Relaxed surfaces of MnRhGe (Ima2)

Miller indices refer to the conventional cell with roughly a = 7.2 Å, b = 11.3 Å, c = 6.5 Å. A slab's termination, or an adsorbate's site, needn't be the most stable one. Unless it was free, the lattice is the bulk crystal's, which may come from another functional.

A (101) slab (18 Ge, 18 Mn and 18 Rh atoms, net moment 74.5 μB), relaxed in r2SCAN with the first 18 atoms held:
54
Lattice="7.4334 0 0 -1.0863 7.3536 0 0 0 27.676" pbc="T T F"
Ge 3.557 4.543 12.007
Rh 5.377 6.23 12.048
Rh 3.725 2.109 12.449
Mn 0.926 0.949 12.464
Rh 1.334 3.752 12.74
Mn 5.997 3.615 12.983
Mn 2.566 6.697 13.084
Ge 5.759 0.939 13.209
Ge 0.058 5.8 13.25
Ge 2.245 2.179 14.426
Rh 3.647 4.226 14.467
Rh -0.188 1.989 14.868
Mn 5.421 6.404 14.882
Rh 0.701 7.218 15.158
Mn 0.97 4.457 15.402
Mn 4.521 1.513 15.502
Ge 5.792 3.83 15.627
Ge 2.913 6.255 15.669
Ge 0.658 0.867 6.991
Rh 2.261 2.627 7.504
Mn 4.453 5.037 7.711
Rh -0.327 5.946 7.875
Rh 5.89 0.438 7.986
Mn 3.134 0.194 8.107
Ge 1.84 4.933 8.13
Ge 4.606 2.487 8.175
Mn -0.277 3.2 8.228
Rh 0.88 1.002 9.535
Ge 5.688 6.351 9.701
Mn 2.569 3.107 10.032
Rh 3.24 5.982 10.022
Rh 5.262 3.908 10.255
Mn 5.495 1.203 10.51
Mn 0.562 5.502 10.577
Ge 2.906 0.48 10.796
Ge 0.036 2.923 10.833
Ge 0.112 0.438 16.835
Rh 1.895 2.163 16.899
Mn 3.858 4.408 17.343
Rh 6.519 5.379 17.465
Rh 4.235 7.137 17.609
Mn 6.604 2.62 17.777
Mn 1.454 6.922 17.776
Ge 4.028 1.854 18.037
Ge 1.291 4.271 17.983
Rh 0.313 0.38 19.3
Rh 4.977 3.457 19.639
Rh 2.712 5.479 19.595
Ge 5.097 5.864 19.659
Mn 2.251 2.653 19.886
Mn 0.059 4.991 20.099
Mn 4.946 0.784 20.192
Ge 2.487 0.013 20.415
Ge -0.358 2.468 20.419

A (231) slab (30 Ge, 30 Mn and 30 Rh atoms, net moment 124.7 μB), relaxed in r2SCAN with the first 28 atoms held:
90
Lattice="7.4334 0 0 -2.3164 14.7579 0 0 0 25.3815" pbc="T T F"
Rh 1.392 13.938 10.917
Ge 4.448 8.581 10.98
Ge 1.642 2.618 12.032
Ge 6.22 5.079 12.039
Ge 0.513 10.031 11.991
Ge 5.091 12.493 11.998
Mn 3.62 4.348 12.184
Mn 0.025 7.439 12.186
Mn 2.584 11.746 12.288
Mn -0.88 14.737 12.3
Rh 3.783 14.522 12.48
Rh 3.786 1.549 12.632
Rh 2.628 8.928 12.632
Mn 6.464 2.51 12.689
Rh 4.733 6.901 12.77
Mn 5.439 10.031 12.903
Ge 2.301 6.501 13.037
Rh -0.13 12.166 13.038
Rh 0.821 4.545 13.327
Ge 1.56 13.946 13.391
Ge -0.058 0.639 14.401
Ge 4.52 3.1 14.408
Ge -1.246 7.983 14.442
Ge 3.332 10.444 14.45
Mn 0.732 9.713 14.594
Mn 4.57 12.804 14.597
Mn 2.012 2.354 14.698
Mn 5.982 5.344 14.711
Ge 3.207 1.515 7.249
Ge 3.757 13.824 7.215
Ge 4.932 6.421 7.304
Ge 2.058 8.89 7.311
Mn 0.768 0.748 7.518
Mn 4.555 3.873 7.475
Mn -0.411 8.123 7.52
Mn 3.38 11.285 7.547
Mn 2.31 6.27 7.777
Mn 1.158 13.662 7.853
Ge -0.438 3.028 8.002
Rh 1.921 3.46 8.042
Ge 5.781 10.382 7.977
Rh -0.405 5.435 8.085
Rh 0.733 10.778 8.083
Rh -1.606 12.804 8.057
Rh 5.416 1.199 8.254
Rh 4.225 8.501 8.447
Ge 3.364 4.651 9.622
Ge 0.566 7.064 9.651
Ge 2.179 12 9.675
Ge -0.646 14.425 9.652
Mn 4.166 13.766 9.844
Mn 2.995 1.987 9.891
Mn 2.031 9.383 9.948
Mn 5.452 6.4 9.952
Rh 5.569 3.609 10.089
Rh -0.777 9.121 10.062
Rh 4.415 10.955 10.132
Rh 0.247 1.659 10.164
Mn 0.785 4.474 10.345
Mn -0.412 11.843 10.274
Rh 2.763 6.79 10.637
Ge 5.276 1.198 10.68
Rh 3.248 5.168 14.919
Rh 0.919 6.96 15.077
Mn 3.579 7.869 15.149
Rh -0.241 14.323 15.093
Mn 4.831 0.616 15.239
Rh 1.916 12.337 15.204
Ge -0.541 11.844 15.371
Rh 6.647 2.674 15.616
Ge 0.975 4.54 15.695
Rh 5.347 9.903 15.686
Mn 0.254 0.436 17.044
Mn 4.233 3.427 16.979
Ge 4.525 6.044 17.028
Ge 2.809 1.069 17.058
Mn -0.863 7.844 17.082
Ge 1.661 8.496 17.061
Mn 3.099 10.801 17.121
Ge 3.301 13.434 17.079
Rh 0.353 10.532 17.172
Rh -1.922 12.446 17.195
Rh -0.691 5.095 17.292
Rh 1.474 3.028 17.422
Mn 0.682 13.239 17.49
Mn 1.988 5.957 17.595
Rh 5.169 1.007 17.697
Rh 4.004 8.336 17.692
Ge 6.628 2.85 18.221
Ge 5.567 10.185 18.192

A (110) slab (24 Ge, 24 Mn and 24 Rh atoms, net moment 99.1 μB), relaxed in r2SCAN:
72
Lattice="6.5523 0 0 0 13.345 0 0 0 26.4358" pbc="T T F"
Rh 4.427 0.365 7.612
Mn 4.06 3.104 7.748
Mn 0.731 9.787 7.799
Ge 5.87 11.85 8.013
Ge 2.397 1.283 8.342
Ge 2.638 5.256 8.272
Rh 1.695 12.317 8.328
Rh 4.998 5.627 8.372
Ge 5.986 7.792 8.434
Mn 6.497 1.069 8.789
Mn 3.292 7.714 8.771
Ge 2.811 10.233 8.994
Ge 6.059 3.583 9.152
Rh 5.164 9.926 9.533
Rh 1.868 3.307 9.615
Mn 0.733 5.847 9.859
Mn 3.971 12.483 9.864
Rh 4.345 1.871 10.164
Rh 1.107 8.624 10.237
Mn 0.715 11.405 10.498
Mn 4.062 4.678 10.597
Rh 1.832 0.615 10.802
Rh 5.123 7.254 10.794
Ge 5.96 0.328 11.236
Ge 2.699 6.987 11.217
Mn 3.272 9.537 11.647
Mn 6.543 2.852 11.722
Ge 2.711 2.675 11.848
Ge 5.893 9.328 11.823
Ge 5.988 5.435 12.234
Ge 2.683 12.112 12.194
Rh 1.834 4.947 12.265
Rh 5.095 11.628 12.273
Mn 4.118 0.85 13.008
Mn 0.845 7.528 13.002
Rh 1.093 10.478 13.127
Rh 4.369 3.902 13.309
Mn 0.842 0.185 13.428
Mn 4.122 6.852 13.434
Ge 5.959 2.268 14.242
Rh 1.819 2.752 14.163
Ge 2.712 8.945 14.202
Rh 5.11 9.433 14.171
Ge 2.617 5.052 14.613
Ge 5.987 11.705 14.588
Mn 3.266 11.528 14.714
Mn 6.549 4.843 14.789
Ge 2.683 0.707 15.2
Ge 5.976 7.393 15.218
Rh 5.108 0.42 15.634
Rh 1.847 7.126 15.641
Mn 0.786 9.702 15.839
Mn 3.991 2.975 15.938
Rh 4.383 5.756 16.199
Rh 1.069 12.509 16.271
Mn 0.694 1.897 16.571
Mn 4.009 8.533 16.577
Rh 5.144 11.073 16.821
Rh 1.887 4.454 16.903
Ge 2.783 10.797 17.284
Ge 6.087 4.147 17.442
Mn 3.221 13.311 17.647
Mn 0.015 6.666 17.664
Ge 2.71 6.588 18.002
Rh 4.971 2.063 18.107
Rh 1.722 8.753 18.064
Ge 5.673 13.097 18.094
Ge 5.914 9.124 18.163
Ge 2.594 2.53 18.423
Mn 4.007 4.593 18.637
Mn 0.783 11.276 18.688
Rh 1.15 0.67 18.824

A (121) slab (18 Ge, 18 Mn and 18 Rh atoms, net moment 74.8 μB), relaxed in r2SCAN with the first 22 atoms held:
54
Lattice="7.4334 0 0 0.5714 9.6972 0 0 0 25.3358" pbc="T T F"
Ge 4.448 7.725 10.683
Mn 6.464 1.42 10.829
Mn 3.62 3.326 10.797
Ge 6.22 4.07 10.838
Mn 7.458 6.319 11.567
Rh 0.821 3.232 11.953
Rh 4.733 5.653 11.999
Ge 7.947 8.879 12.022
Ge 2.301 5.2 12.158
Rh 2.628 7.651 12.369
Ge 4.52 1.564 12.641
Mn 2.012 0.769 12.736
Mn 5.439 8.652 12.906
Mn 5.982 3.662 13.492
Rh 6.732 0.989 13.567
Rh 3.211 3.41 13.612
Ge 6.187 6.286 13.888
Rh 0.898 5.101 14.203
Ge 0.988 2.625 14.351
Mn 3.576 6.018 14.498
Mn 0.732 7.924 14.465
Ge 3.332 8.668 14.506
Ge 2.201 9.223 7.28
Mn 2.954 1.73 8.102
Ge 5.288 0.514 8.322
Ge 3.333 4.247 8.322
Rh 4.161 8.466 8.349
Rh 0.228 1.005 8.453
Rh 5.35 2.923 8.878
Ge 0.495 6.56 8.944
Mn 0.733 3.875 9.022
Mn 5.446 5.818 9.058
Rh 2.713 6.049 9.874
Rh 6.681 8.461 9.941
Mn 1.991 8.725 9.871
Ge 1.641 1.679 10.281
Rh 3.858 0.56 10.502
Mn 3.916 1.249 15.323
Rh 5.32 7.789 15.581
Ge 6.247 0.091 15.736
Rh 1.285 0.573 15.679
Ge 4.479 3.805 15.683
Rh 6.603 2.57 16.043
Mn 6.569 5.346 16.444
Ge 1.656 6.11 16.488
Mn 1.914 3.468 16.637
Rh 3.978 5.683 17.126
Rh 7.725 8.022 17.129
Mn 3.07 8.316 17.187
Rh 4.874 0.125 17.677
Ge 2.648 1.217 17.784
Mn 7.44 0.961 18.033
Mn 4.746 2.797 17.963
Ge 5.519 7.36 18.053
